Relaxed structures: P42/mnm CrO2(100) on P6/mmm YSi2(10-10)

4 cells of CrO2(100) on 3 of YSi2(10-10), with [001] along [1-213]; the film is strained by −1.7% and −4.0% in the plane and +3.1% along its normal. The learned potential PET-MAD placed the film on the substrate, for up to three pairs of terminations. DFT then relaxed up to 6 Å on each side of the interface, with the rest of the substrate held and the rest of the film rigid, and the same atoms of each slab alone.

The interface (24 Cr, 48 O, 24 Si and 12 Y atoms), relaxed in r2SCAN+rVV10:
108
Lattice="3.9753 4.0667 0 -7.9507 4.0667 0 0 0 40.32" pbc="T T F"
Si -5.963 4.065 6.724
Si -1.988 4.065 6.724
Si 1.988 4.065 6.724
Y -3.975 2.034 7.808
Y 0.001 2.034 7.808
Y -3.975 6.101 7.808
Si -5.961 4.065 9.001
Si -1.986 4.065 9.001
Si 1.989 4.065 9.001
Si -1.987 2.03 10.202
Si -5.962 6.096 10.202
Si -1.987 6.096 10.202
Y -3.976 4.066 11.404
Y -0.001 4.066 11.404
Y 3.974 4.065 11.404
Si -1.988 2.033 12.518
Si 1.988 2.033 12.518
Si -1.988 6.1 12.518
Si -5.963 4.067 13.692
Si -1.988 4.067 13.692
Si 1.988 4.067 13.692
Y 0.022 2.034 14.768
Y -3.962 6.111 14.791
Y -0.008 6.088 14.816
Si -5.89 4.057 16.008
Si -1.897 3.938 16.067
Si 2.036 4.297 16.072
Si 1.912 2.198 17.012
Si -1.992 5.957 17.202
Si -1.673 2.128 17.569
Y -7.731 4.085 18.178
Y -3.965 3.772 18.253
Y 0.515 4.323 18.995
Si -5.38 5.977 19.168
Si -2.581 6.049 19.654
O -0.9 5.978 20.091
Si -1.228 2.169 20.236
O -2.93 4.465 20.168
O 1.893 3.004 20.276
O -0.068 0.964 20.358
Cr -3.426 2.394 21.412
Cr -1.331 4.423 21.446
Cr -6.325 5.378 21.522
Cr -4.315 7.424 21.471
O -1.602 2.605 21.947
O 0.399 4.714 21.977
O -6.574 3.661 22.101
O -4.619 5.716 22.121
O 0.788 2.231 22.824
O 2.808 4.255 22.834
O -4.151 3.245 22.85
O -2.153 5.271 22.85
Cr 1.167 3.89 23.696
Cr -3.8 4.905 23.721
Cr -1.809 6.93 23.74
Cr -0.805 1.823 23.758
O -2.482 1.507 24.479
O -0.504 3.532 24.473
O -5.458 4.545 24.511
O -3.468 6.578 24.51
O 0.017 0.983 25.122
O 1.998 3.018 25.107
O -2.965 4.032 25.116
O -0.967 6.058 25.114
Cr -3.324 2.384 25.974
Cr -1.337 4.412 25.971
Cr -6.301 5.433 25.976
Cr -4.322 7.459 25.974
O -1.716 2.783 26.846
O -6.685 3.8 26.846
O 0.272 4.816 26.846
O -4.698 5.833 26.846
O 0.769 2.275 27.324
O -4.201 3.292 27.324
O 2.756 4.308 27.324
O -2.213 5.325 27.324
Cr -0.814 1.86 28.221
Cr 1.174 3.893 28.221
Cr -3.795 4.91 28.221
Cr -1.808 6.944 28.221
O -2.396 1.446 29.117
O -0.408 3.479 29.117
O -5.378 4.495 29.117
O -3.39 6.529 29.117
O 0.089 0.937 29.596
O 2.076 2.97 29.596
O -2.893 3.987 29.596
O -0.905 6.021 29.596
Cr -3.298 2.369 30.492
Cr -1.311 4.402 30.492
Cr -6.28 5.418 30.492
Cr -4.292 7.452 30.492
O -1.716 2.783 31.389
O -6.685 3.8 31.389
O 0.272 4.816 31.389
O -4.698 5.833 31.389
O 0.769 2.275 31.867
O -4.201 3.292 31.867
O 2.756 4.308 31.867
O -2.213 5.325 31.867
Cr -0.814 1.86 32.764
Cr 1.174 3.893 32.764
Cr -3.795 4.91 32.764
Cr -1.808 6.944 32.764
O -2.396 1.446 33.66
O -0.408 3.479 33.66
O -5.378 4.495 33.66
O -3.39 6.529 33.66

The strained slab of P42/mnm CrO2(100) alone (24 Cr and 48 O atoms), relaxed in r2SCAN+rVV10:
72
Lattice="3.9753 4.0667 0 -7.9507 4.0667 0 0 0 26.88" pbc="T T F"
O -0.314 0.491 6.891
O 1.672 2.523 6.892
O -3.301 3.539 6.892
O -1.305 5.575 6.89
Cr 1.075 1.11 7.832
Cr -3.898 2.131 7.827
Cr 3.067 3.14 7.837
Cr -1.898 4.151 7.842
O -2.119 2.328 8.503
O -0.128 4.365 8.505
O -5.1 5.379 8.504
O -3.11 7.414 8.504
O 0.322 1.878 9.216
O -4.647 2.895 9.217
O 2.31 3.911 9.217
O -2.659 4.928 9.217
Cr -1.366 1.554 10.059
Cr 0.623 3.587 10.06
Cr -4.347 4.604 10.059
Cr -2.359 6.636 10.059
O -1.018 3.216 10.855
O -5.986 4.231 10.855
O 0.97 5.248 10.856
O -4.001 6.266 10.856
O -0.516 0.67 11.473
O 1.472 2.704 11.474
O -3.498 3.72 11.473
O -1.509 5.755 11.474
Cr -3.863 2.074 12.325
Cr -1.876 4.107 12.325
Cr -6.845 5.124 12.326
Cr -4.856 7.157 12.324
O -2.253 2.474 13.201
O -0.265 4.508 13.201
O -5.234 5.524 13.201
O -3.247 7.558 13.201
O 0.232 1.966 13.679
O -4.737 2.983 13.679
O 2.22 3.999 13.679
O -2.75 5.016 13.679
Cr -1.351 1.551 14.576
Cr 0.637 3.585 14.576
Cr -4.332 4.601 14.576
Cr -2.344 6.635 14.576
O -0.945 3.17 15.472
O -5.914 4.187 15.472
O 1.043 5.203 15.472
O -3.927 6.22 15.472
O -0.448 0.628 15.95
O 1.539 2.662 15.95
O -3.43 3.678 15.95
O -1.442 5.712 15.95
Cr -3.835 2.06 16.847
Cr -1.847 4.093 16.847
Cr -6.817 5.11 16.847
Cr -4.829 7.143 16.847
O -2.253 2.474 17.744
O -0.265 4.508 17.744
O -5.234 5.524 17.744
O -3.247 7.558 17.744
O 0.232 1.966 18.222
O -4.737 2.983 18.222
O 2.22 3.999 18.222
O -2.75 5.016 18.222
Cr -1.351 1.551 19.119
Cr 0.637 3.585 19.119
Cr -4.332 4.601 19.119
Cr -2.344 6.635 19.119
O -0.945 3.17 20.015
O -5.914 4.187 20.015
O 1.043 5.203 20.015
O -3.927 6.22 20.015
